Relaxed structures: Y2FeAl4Ge2

In Y2FeAl4Ge2, every Fe atom was replaced by Mn or Ni. Each began in the structure of Y2FeAl4Ge2, and the atoms and the lattice relaxed within its symmetry.

Y2FeAl4Ge2 (I4/mmm), relaxed in optPBE-vdW (VASP):
{"group": "I4/mmm", "cell": {"a": 4.142, "c": 19.765}, "sites": [["Al", "8g", 0, 0.5, 0.0651], ["Fe", "2a", 0, 0, 0], ["Ge", "4e", 0, 0, 0.3349], ["Y", "4e", 0, 0, 0.1832]]}

Y2MnAl4Ge2 (I4/mmm), spin-polarized, relaxed in optPBE-vdW (VASP):
{"group": "I4/mmm", "cell": {"a": 4.148, "c": 20.037}, "sites": [["Al", "8g", 0, 0.5, 0.0677], ["Ge", "4e", 0, 0, 0.3337], ["Mn", "2a", 0, 0, 0], ["Y", "4e", 0, 0, 0.1847]]}

Y2NiAl4Ge2 (I4/mmm), relaxed in optPBE-vdW (VASP):
{"group": "I4/mmm", "cell": {"a": 4.166, "c": 19.432}, "sites": [["Al", "8g", 0, 0.5, 0.0674], ["Ge", "4e", 0, 0, 0.3371], ["Ni", "2a", 0, 0, 0], ["Y", "4e", 0, 0, 0.1859]]}
